Relaxed structures from a DFT study of Si on Ga's site at the threading edge (a-type) dislocation in GaN (P63mc)

They can include metastable forms and reference structures, such as a clean host or a free molecule. Learned potentials proposed many of the starting structures, and made any amorphous part.

The defect in the dipole's cell (Ga339N340Si, net moment 1 μB), relaxed in r2SCAN:
680
Lattice="27.1054 0 -0.0001 1.511 27.6512 -0.0001 0 0 10.3674" pbc="T T T"
Ga 19.519 1.542 -0.001
Ga 16.191 1.602 0
Ga 12.821 1.765 0
Ga 26.248 1.757 -0.001
Ga 2.556 1.941 0
Ga 9.426 1.949 0
Ga 4.121 4.738 0.001
Ga 7.866 4.754 0.002
Ga 19.521 7.01 -0.001
Ga 17.972 9.804 0.003
Ga 21.072 9.773 0.002
Ga 14.908 9.938 0.003
Ga 24.159 9.856 0
Ga 27.193 10.043 0
Ga 11.894 10.127 0.002
Ga 19.518 12.541 0.004
Ga 22.57 12.581 0
Ga 16.489 12.684 0.005
Ga 25.589 12.76 -0.001
Ga 13.497 12.893 0.003
Ga 10.523 13.12 0.002
Ga 7.512 13.284 0
Ga 18.036 15.385 0.016
Ga 24.028 15.456 0.001
Ga 15.07 15.661 0.007
Ga 12.074 15.859 0.005
Ga 2.894 15.972 0
Ga 9.043 16.011 0.004
Ga 5.967 16.053 0.001
Ga 13.691 18.604 0.005
Ga 10.617 18.745 0.005
Ga 4.38 18.795 0.001
Ga 7.505 18.814 0.003
Ga 18.615 21.058 0.002
Ga 15.446 21.314 0.012
Ga 26.617 21.36 0.005
Ga 2.697 21.497 0
Ga 9.103 21.545 0.003
Ga 12.289 21.454 0.005
Ga 5.901 21.561 0.001
Ga 21.035 23.646 0.01
Ga 17.512 23.88 0.007
Ga 24.574 23.931 0.001
Ga 14.121 24.093 0.004
Ga 27.971 24.12 0
Ga 10.797 24.235 0.002
Ga 4.207 24.253 0
Ga 7.505 24.291 0.001
Ga 19.346 26.471 0
Ga 15.939 26.654 0.003
Ga 26.148 26.672 0.001
Ga 12.547 26.845 0.002
Ga 2.45 26.853 0
Ga 5.837 27.001 -0.001
Ga 9.173 26.998 0
N 19.567 18.054 1.735
N 17.975 9.813 1.948
N 21.075 9.778 1.946
N 24.166 9.86 1.944
N 11.877 10.143 1.948
N 27.208 10.053 1.943
N 3.033 10.376 1.924
N 8.942 10.416 1.926
N 5.987 10.65 1.901
N 19.522 12.558 1.939
N 22.569 12.584 1.934
N 16.499 12.702 1.946
N 25.579 12.774 1.938
N 13.507 12.914 1.948
N 1.433 13.067 1.936
N 10.531 13.133 1.941
N 4.436 13.293 1.929
N 7.525 13.313 1.931
N 21.031 15.284 1.911
N 18.041 15.416 1.942
N 24.02 15.468 1.932
N 26.971 15.783 1.937
N 12.084 15.878 1.947
N 2.885 15.989 1.938
N 9.055 16.029 1.943
N 5.968 16.067 1.941
N 22.478 18.117 1.902
N 16.692 18.441 1.942
N 25.362 18.498 1.923
N 13.682 18.619 1.949
N 1.287 18.697 1.94
N 4.384 18.802 1.945
N 7.509 18.821 1.948
N 10.62 18.756 1.949
N 18.543 21.14 1.943
N 23.501 21.178 1.932
N 19.52 1.523 1.965
N 16.194 1.58 1.966
N 22.855 1.57 1.965
N 12.819 1.743 1.966
N 26.251 1.729 1.964
N 2.561 1.915 1.967
N 9.421 1.927 1.968
N 5.995 2.092 1.974
N 17.881 4.273 1.961
N 21.162 4.26 1.96
N 24.469 4.333 1.96
N 14.588 4.367 1.962
N 0.728 4.497 1.963
N 11.244 4.533 1.965
N 4.167 4.71 1.972
N 7.818 4.727 1.974
N 19.522 7.007 1.955
N 22.73 7.029 1.954
N 16.323 7.071 1.956
N 25.951 7.145 1.954
N 13.121 7.209 1.957
N 2.09 7.361 1.952
N 9.893 7.411 1.955
N 5.21 7.797 1.951
N 6.779 7.806 1.952
N 14.905 9.952 1.95
N 15.081 15.683 1.951
N 15.456 21.304 1.968
N 26.614 21.352 1.957
N 2.696 21.49 1.953
N 9.107 21.541 1.956
N 12.295 21.451 1.958
N 5.903 21.555 1.954
N 21.029 23.617 1.983
N 17.502 23.874 1.973
N 24.575 23.903 1.965
N 14.122 24.067 1.965
N 27.971 24.091 1.96
N 4.206 24.231 1.96
N 10.8 24.216 1.963
N 7.507 24.275 1.961
N 19.349 26.448 1.972
N 22.714 26.449 1.97
N 15.939 26.631 1.968
N 26.146 26.639 1.965
N 2.449 26.821 1.964
N 12.55 26.818 1.966
N 5.833 26.974 1.966
N 9.178 26.973 1.967
Ga 19.917 19.929 2.376
Ga 22.155 19.956 2.443
Ga 21.031 17.082 2.54
Ga 17.851 0.661 2.592
Ga 21.191 0.662 2.59
Ga 14.472 0.82 2.594
Ga 24.586 0.824 2.593
Ga 0.89 1.006 2.594
Ga 11.084 1.005 2.595
Ga 4.309 1.176 2.592
Ga 7.679 1.177 2.592
Ga 16.218 3.43 2.592
Ga 19.519 3.372 2.592
Ga 22.828 3.417 2.591
Ga 12.882 3.584 2.593
Ga 26.184 3.566 2.592
Ga 2.482 3.754 2.597
Ga 9.499 3.77 2.597
Ga 5.994 3.97 2.598
Ga 17.908 6.117 2.593
Ga 21.133 6.102 2.592
Ga 14.686 6.211 2.593
Ga 24.371 6.174 2.591
Ga 0.526 6.333 2.59
Ga 11.449 6.374 2.592
Ga 3.816 6.533 2.592
Ga 8.174 6.553 2.594
Ga 19.518 8.845 2.595
Ga 16.4 8.911 2.597
Ga 22.648 8.866 2.594
Ga 25.754 8.981 2.595
Ga 13.322 9.053 2.598
Ga 1.698 9.186 2.596
Ga 10.29 9.244 2.598
Ga 4.609 9.553 2.59
Ga 7.376 9.569 2.59
Ga 17.975 11.644 2.597
Ga 21.056 11.606 2.594
Ga 24.129 11.691 2.592
Ga 14.941 11.794 2.598
Ga 27.15 11.895 2.591
Ga 11.943 11.994 2.595
Ga 3.005 12.197 2.591
Ga 8.97 12.238 2.593
Ga 5.985 12.405 2.592
Ga 19.51 14.369 2.598
Ga 22.573 14.398 2.589
Ga 16.489 14.532 2.603
Ga 25.583 14.606 2.589
Ga 13.519 14.762 2.596
Ga 1.436 14.899 2.589
Ga 10.525 14.966 2.595
Ga 4.444 15.097 2.593
Ga 7.504 15.117 2.595
Ga 18.055 17.244 2.561
Ga 24.016 17.292 2.574
Ga 15.128 17.532 2.597
Ga 26.935 17.622 2.584
Ga 12.111 17.716 2.595
Ga 2.861 17.813 2.591
Ga 5.951 17.889 2.593
Ga 9.049 17.853 2.595
Ga 16.95 20.265 2.611
Ga 25.112 20.314 2.584
Ga 1.139 20.52 2.592
Ga 13.832 20.453 2.598
Ga 4.316 20.629 2.591
Ga 7.502 20.65 2.593
Ga 10.678 20.587 2.594
Ga 19.145 22.892 2.594
Ga 22.923 22.929 2.583
Ga 15.746 23.122 2.591
Ga 26.334 23.164 2.586
Ga 2.572 23.317 2.588
Ga 12.422 23.282 2.592
Ga 5.867 23.388 2.59
Ga 9.14 23.375 2.591
Ga 21.031 25.526 2.587
Ga 17.597 25.708 2.594
Ga 24.478 25.73 2.592
Ga 14.2 25.898 2.595
Ga 27.893 25.918 2.592
Ga 4.171 26.069 2.591
Ga 7.505 26.116 2.591
Ga 10.833 26.056 2.593
N 17.911 6.122 4.547
N 21.126 6.11 4.546
N 14.71 6.212 4.546
N 24.346 6.18 4.544
N 0.445 6.325 4.54
N 11.534 6.362 4.543
N 3.559 6.492 4.521
N 8.437 6.51 4.523
N 19.514 8.84 4.54
N 16.402 8.902 4.541
N 22.641 8.861 4.538
N 13.34 9.039 4.54
N 25.737 8.969 4.535
N 1.659 9.167 4.531
N 10.332 9.221 4.535
N 4.537 9.538 4.502
N 7.451 9.554 4.503
N 17.966 11.63 4.536
N 21.054 11.595 4.533
N 24.135 11.675 4.531
N 14.937 11.781 4.539
N 27.155 11.881 4.532
N 11.941 11.975 4.539
N 3.001 12.192 4.522
N 8.977 12.232 4.526
N 5.987 12.37 4.512
N 19.497 14.35 4.529
N 22.58 14.375 4.522
N 16.492 14.528 4.54
N 25.588 14.597 4.527
N 13.514 14.744 4.54
N 1.442 14.888 4.529
N 10.52 14.954 4.536
N 4.451 15.081 4.528
N 7.498 15.1 4.53
N 21.02 17.015 4.455
N 18.09 17.254 4.49
N 23.987 17.29 4.505
N 15.148 17.516 4.544
N 26.918 17.612 4.53
N 12.117 17.705 4.543
N 2.856 17.804 4.535
N 9.047 17.844 4.54
N 5.948 17.882 4.537
N 20.236 19.847 4.471
N 21.808 19.871 4.494
N 24.948 20.304 4.537
N 28.19 20.52 4.547
N 4.299 20.632 4.546
N 10.695 20.587 4.55
N 7.501 20.652 4.547
N 17.846 0.686 4.56
N 21.195 0.69 4.558
N 14.472 0.843 4.558
N 24.585 0.852 4.556
N 0.888 1.034 4.557
N 11.085 1.029 4.559
N 4.313 1.209 4.562
N 7.675 1.207 4.563
N 16.218 3.447 4.554
N 19.518 3.389 4.553
N 22.826 3.438 4.553
N 12.89 3.599 4.555
N 26.175 3.586 4.553
N 2.469 3.769 4.56
N 9.513 3.781 4.562
N 5.995 4.03 4.574
N 17.12 20.247 4.566
N 13.89 20.447 4.555
N 19.205 22.919 4.57
N 22.864 22.96 4.553
N 15.774 23.13 4.559
N 26.307 23.176 4.553
N 2.562 23.333 4.551
N 12.432 23.293 4.556
N 5.864 23.402 4.551
N 9.142 23.387 4.553
N 21.031 25.566 4.566
N 17.603 25.727 4.563
N 24.471 25.754 4.559
N 14.204 25.919 4.559
N 27.887 25.944 4.556
N 4.173 26.095 4.556
N 7.505 26.137 4.556
N 10.831 26.079 4.558
Ga 4.883 7.715 5.086
Ga 7.109 7.729 5.088
Ga 22.403 18.115 5.14
Ga 19.52 1.544 5.183
Ga 16.19 1.604 5.184
Ga 22.858 1.597 5.183
Ga 12.822 1.764 5.184
Ga 26.247 1.754 5.183
Ga 2.555 1.938 5.183
Ga 9.427 1.947 5.184
Ga 5.995 2.124 5.181
Ga 17.882 4.286 5.182
Ga 21.16 4.275 5.182
Ga 14.594 4.38 5.181
Ga 24.462 4.351 5.18
Ga 0.708 4.51 5.178
Ga 11.264 4.542 5.179
Ga 4.12 4.737 5.184
Ga 7.867 4.753 5.185
Ga 19.521 7.01 5.183
Ga 22.717 7.033 5.181
Ga 16.334 7.071 5.183
Ga 25.907 7.146 5.179
Ga 13.167 7.206 5.18
Ga 1.943 7.353 5.179
Ga 10.042 7.399 5.181
Ga 17.972 9.804 5.187
Ga 21.072 9.772 5.185
Ga 14.909 9.941 5.187
Ga 24.162 9.852 5.185
Ga 27.192 10.045 5.183
Ga 11.894 10.128 5.186
Ga 3.01 10.376 5.179
Ga 8.967 10.414 5.18
Ga 5.988 10.574 5.168
Ga 19.516 12.542 5.187
Ga 22.576 12.569 5.185
Ga 16.495 12.692 5.189
Ga 25.586 12.767 5.182
Ga 13.498 12.895 5.187
Ga 1.441 13.058 5.181
Ga 10.524 13.122 5.186
Ga 4.449 13.265 5.182
Ga 7.512 13.285 5.184
Ga 21.034 15.269 5.179
Ga 18.052 15.433 5.18
Ga 24.017 15.471 5.176
Ga 15.074 15.664 5.189
Ga 26.978 15.771 5.18
Ga 12.077 15.862 5.189
Ga 2.893 15.974 5.184
Ga 9.044 16.013 5.188
Ga 5.966 16.054 5.185
Ga 19.649 18.11 5.162
Ga 16.736 18.415 5.193
Ga 25.323 18.481 5.185
Ga 13.698 18.604 5.193
Ga 1.269 18.684 5.185
Ga 10.621 18.745 5.19
Ga 4.376 18.795 5.186
Ga 7.505 18.814 5.187
Ga 18.868 21.084 5.195
Ga 23.209 21.131 5.157
Ga 15.561 21.29 5.183
Ga 26.51 21.337 5.175
Ga 12.328 21.449 5.187
Ga 2.662 21.492 5.183
Ga 9.113 21.543 5.186
Ga 5.893 21.559 5.184
Ga 21.032 23.686 5.19
Ga 17.526 23.88 5.192
Ga 24.551 23.911 5.186
Ga 14.137 24.077 5.187
Ga 27.955 24.105 5.183
Ga 4.2 24.247 5.183
Ga 10.804 24.23 5.185
Ga 7.505 24.288 5.184
Ga 19.346 26.48 5.184
Ga 22.718 26.484 5.183
Ga 15.942 26.653 5.188
Ga 26.142 26.665 5.185
Ga 2.445 26.846 5.184
Ga 12.551 26.839 5.186
Ga 5.835 26.998 5.183
Ga 9.174 26.995 5.184
N 19.52 1.522 7.148
N 22.855 1.569 7.149
N 12.82 1.741 7.15
N 26.25 1.728 7.147
N 17.881 4.273 7.144
N 21.162 4.26 7.143
N 24.469 4.333 7.144
N 14.588 4.367 7.146
N 0.728 4.497 7.147
N 11.244 4.532 7.149
N 19.522 7.007 7.138
N 22.73 7.03 7.137
N 16.323 7.071 7.14
N 25.951 7.145 7.138
N 13.121 7.21 7.141
N 2.09 7.361 7.135
N 9.893 7.411 7.138
N 5.209 7.797 7.135
N 6.779 7.806 7.136
N 17.975 9.814 7.132
N 21.074 9.779 7.129
N 24.166 9.861 7.128
N 14.905 9.953 7.134
N 11.877 10.143 7.131
N 27.207 10.054 7.126
N 3.032 10.377 7.107
N 8.942 10.416 7.109
N 5.986 10.65 7.085
N 19.522 12.559 7.122
N 22.568 12.585 7.12
N 16.502 12.706 7.129
N 25.577 12.777 7.121
N 13.507 12.914 7.132
N 1.432 13.068 7.12
N 10.531 13.134 7.124
N 4.435 13.293 7.113
N 7.525 13.313 7.115
N 21.03 15.296 7.112
N 18.044 15.44 7.121
N 24.017 15.475 7.107
N 15.079 15.683 7.133
N 26.969 15.785 7.121
N 12.085 15.878 7.13
N 2.883 15.99 7.122
N 9.055 16.03 7.126
N 5.968 16.068 7.124
N 19.583 18.104 7.069
N 22.456 18.105 7.055
N 16.702 18.43 7.139
N 25.35 18.501 7.123
N 13.685 18.62 7.135
N 1.281 18.696 7.125
N 4.382 18.801 7.129
N 7.509 18.82 7.131
N 10.621 18.756 7.133
N 18.657 21.103 7.134
N 23.439 21.169 7.073
N 15.481 21.303 7.126
N 26.593 21.35 7.119
N 2.689 21.489 7.132
N 9.109 21.54 7.138
N 12.304 21.45 7.137
N 5.902 21.555 7.136
N 24.569 23.894 7.15
N 14.126 24.063 7.148
N 27.969 24.088 7.142
N 4.205 24.23 7.143
N 10.802 24.215 7.146
N 7.507 24.274 7.145
N 26.145 26.636 7.148
N 2.448 26.82 7.147
N 12.551 26.816 7.149
N 5.833 26.974 7.15
N 16.194 1.579 7.15
N 2.561 1.915 7.15
N 9.422 1.927 7.152
N 5.995 2.091 7.158
N 4.167 4.71 7.156
N 7.818 4.727 7.157
N 21.032 23.617 7.171
N 17.511 23.86 7.159
N 19.351 26.446 7.156
N 22.713 26.449 7.155
N 15.941 26.626 7.152
N 9.178 26.973 7.151
Ga 17.851 0.659 7.776
Ga 21.191 0.661 7.775
Ga 14.474 0.818 7.778
Ga 24.586 0.822 7.776
Ga 0.89 1.005 7.777
Ga 11.084 1.004 7.778
Ga 4.309 1.176 7.775
Ga 7.68 1.176 7.775
Ga 16.218 3.429 7.776
Ga 19.519 3.372 7.776
Ga 22.828 3.417 7.775
Ga 12.883 3.583 7.777
Ga 26.184 3.565 7.776
Ga 2.482 3.754 7.78
Ga 9.499 3.769 7.781
Ga 5.995 3.97 7.781
Ga 17.908 6.117 7.777
Ga 21.133 6.102 7.776
Ga 14.686 6.211 7.777
Ga 24.371 6.174 7.775
Ga 0.526 6.333 7.774
Ga 11.449 6.374 7.776
Ga 3.816 6.533 7.776
Ga 8.174 6.553 7.778
Ga 19.518 8.845 7.779
Ga 16.4 8.912 7.781
Ga 22.647 8.867 7.778
Ga 25.754 8.981 7.779
Ga 13.322 9.053 7.781
Ga 1.698 9.187 7.779
Ga 10.29 9.244 7.781
Ga 4.608 9.553 7.773
Ga 7.376 9.569 7.773
Ga 17.975 11.644 7.781
Ga 21.055 11.607 7.777
Ga 24.129 11.692 7.776
Ga 14.942 11.796 7.78
Ga 27.149 11.897 7.774
Ga 11.943 11.994 7.779
Ga 3.004 12.198 7.775
Ga 8.97 12.238 7.777
Ga 5.985 12.406 7.775
Ga 19.504 14.372 7.772
Ga 22.576 14.4 7.769
Ga 16.493 14.538 7.775
Ga 25.579 14.609 7.771
Ga 13.519 14.762 7.78
Ga 1.434 14.9 7.774
Ga 10.525 14.966 7.778
Ga 4.443 15.098 7.777
Ga 7.504 15.117 7.778
Ga 21.021 17.085 7.755
Ga 18.068 17.252 7.783
Ga 24 17.293 7.77
Ga 15.128 17.529 7.781
Ga 26.93 17.623 7.774
Ga 12.112 17.716 7.78
Ga 2.858 17.813 7.776
Ga 5.95 17.889 7.777
Ga 9.049 17.854 7.778
Ga 22.228 19.89 7.773
Ga 16.965 20.269 7.776
Ga 25.097 20.327 7.772
Ga 1.129 20.523 7.767
Ga 13.843 20.455 7.774
Ga 4.313 20.629 7.772
Ga 10.682 20.588 7.775
Ga 7.502 20.65 7.774
Ga 19.158 22.882 7.792
Ga 22.918 22.921 7.778
Ga 15.748 23.119 7.777
Ga 26.334 23.161 7.77
Ga 2.572 23.316 7.771
Ga 12.423 23.281 7.775
Ga 5.867 23.387 7.773
Ga 9.14 23.374 7.775
Ga 21.031 25.523 7.776
Ga 17.6 25.7 7.777
Ga 24.477 25.726 7.773
Ga 14.201 25.896 7.777
Ga 27.892 25.917 7.774
Ga 4.171 26.068 7.774
Ga 7.505 26.116 7.774
Ga 10.833 26.056 7.775
Ga 19.863 19.837 7.902
N 22.447 19.814 9.596
N 17.847 0.68 9.744
N 21.193 0.684 9.743
N 14.472 0.844 9.741
N 24.587 0.857 9.739
N 0.89 1.038 9.741
N 11.083 1.033 9.742
N 4.314 1.212 9.746
N 7.674 1.21 9.746
N 16.219 3.446 9.738
N 19.518 3.387 9.737
N 22.825 3.437 9.736
N 12.89 3.599 9.738
N 26.175 3.588 9.736
N 2.469 3.771 9.744
N 9.512 3.782 9.745
N 17.912 6.122 9.73
N 21.126 6.109 9.73
N 14.711 6.211 9.73
N 24.345 6.18 9.728
N 0.444 6.326 9.724
N 11.534 6.362 9.726
N 3.559 6.492 9.705
N 8.437 6.511 9.706
N 19.515 8.841 9.724
N 16.402 8.902 9.724
N 22.64 8.862 9.721
N 13.339 9.037 9.723
N 25.735 8.971 9.719
N 1.66 9.166 9.714
N 10.332 9.22 9.718
N 4.537 9.538 9.685
N 7.451 9.554 9.686
N 17.966 11.63 9.72
N 21.054 11.596 9.716
N 24.129 11.683 9.715
N 14.933 11.776 9.722
N 27.157 11.876 9.715
N 11.939 11.973 9.722
N 3.001 12.19 9.706
N 8.976 12.231 9.709
N 5.987 12.369 9.696
N 19.496 14.35 9.704
N 22.565 14.399 9.702
N 16.48 14.518 9.715
N 25.594 14.584 9.709
N 13.511 14.741 9.724
N 1.444 14.885 9.712
N 10.518 14.952 9.719
N 4.452 15.079 9.711
N 7.498 15.099 9.713
N 20.905 17.11 9.723
N 23.987 17.249 9.697
N 15.149 17.508 9.727
N 26.928 17.604 9.714
N 12.113 17.7 9.726
N 2.862 17.801 9.718
N 9.045 17.842 9.723
N 5.95 17.88 9.72
N 16.896 20.28 9.72
N 25.148 20.334 9.719
N 13.818 20.449 9.731
N 1.15 20.523 9.722
N 4.319 20.632 9.726
N 10.672 20.586 9.73
N 7.5 20.651 9.728
N 22.911 22.964 9.747
N 15.744 23.145 9.747
N 26.336 23.192 9.738
N 2.573 23.338 9.735
N 12.42 23.298 9.74
N 5.867 23.404 9.735
N 9.138 23.389 9.736
N 17.6 25.725 9.745
N 24.48 25.767 9.739
N 14.197 25.929 9.741
N 27.895 25.955 9.738
N 4.176 26.1 9.74
N 7.505 26.14 9.739
N 10.828 26.084 9.742
N 5.995 4.031 9.757
N 18.125 17.224 9.755
N 19.595 19.608 9.758
N 19.171 22.875 9.76
N 21.029 25.542 9.754
Ga 4.883 7.715 10.27
Ga 7.109 7.729 10.271
Si 19.557 18.051 10.34
Ga 25.329 18.486 10.346
Ga 22.857 1.596 10.366
Ga 5.995 2.126 10.365
Ga 17.882 4.285 10.366
Ga 21.16 4.275 10.365
Ga 14.594 4.379 10.365
Ga 24.462 4.351 10.363
Ga 0.708 4.511 10.361
Ga 11.264 4.542 10.362
Ga 22.717 7.034 10.365
Ga 16.334 7.07 10.366
Ga 25.906 7.147 10.362
Ga 13.167 7.205 10.364
Ga 1.943 7.352 10.363
Ga 10.042 7.398 10.364
Ga 3.01 10.375 10.362
Ga 8.967 10.413 10.364
Ga 5.988 10.573 10.351
Ga 1.441 13.056 10.364
Ga 4.449 13.264 10.366
Ga 21.018 15.283 10.364
Ga 26.979 15.767 10.363
Ga 22.422 18.135 10.358
Ga 16.714 18.446 10.366
Ga 1.277 18.684 10.366
Ga 23.437 21.163 10.354
Ga 22.718 26.476 10.366
